Relaxed structures: P213 CoSi(100) on Fm-3m PbS(100)

1 cell of CoSi(100) on 1 of PbS(100), with [001] along [011]; the film is strained by −3.9% and −3.9% in the plane and +3.8% along its normal. The learned potential PET-MAD placed the film on the substrate, for up to three pairs of terminations. DFT then relaxed up to 6 Å on each side of the interface, with the rest of the substrate held and the rest of the film rigid, and the same atoms of each slab alone.

The strained slab of P213 CoSi(100) alone (12 Co and 12 Si atoms), relaxed in r2SCAN+rVV10:
24
Lattice="4.2033 0 0 0 4.2033 0 0 0 25.6" pbc="T T F"
Si 2.237 0.478 6.717
Co 1.428 2.586 6.766
Si 3.53 2.526 7.441
Co 0.155 0.457 7.658
Co 2.3 3.796 8.941
Si 1.451 1.736 8.954
Si 0.164 3.821 9.819
Co 3.51 1.68 9.876
Si 2.265 0.398 11.245
Co 1.418 2.538 11.19
Co 0.198 0.441 12.14
Si 3.548 2.504 12.086
Si 1.439 1.716 13.517
Co 2.294 3.775 13.459
Si 0.157 3.822 14.348
Co 3.512 1.679 14.393
Co 1.407 2.545 15.683
Si 2.264 0.406 15.761
Co 0.194 0.438 16.598
Si 3.552 2.494 16.622
Co 2.254 3.78 17.891
Si 1.414 1.706 18.131
Co 3.523 1.658 18.788
Si 0.13 3.762 18.861
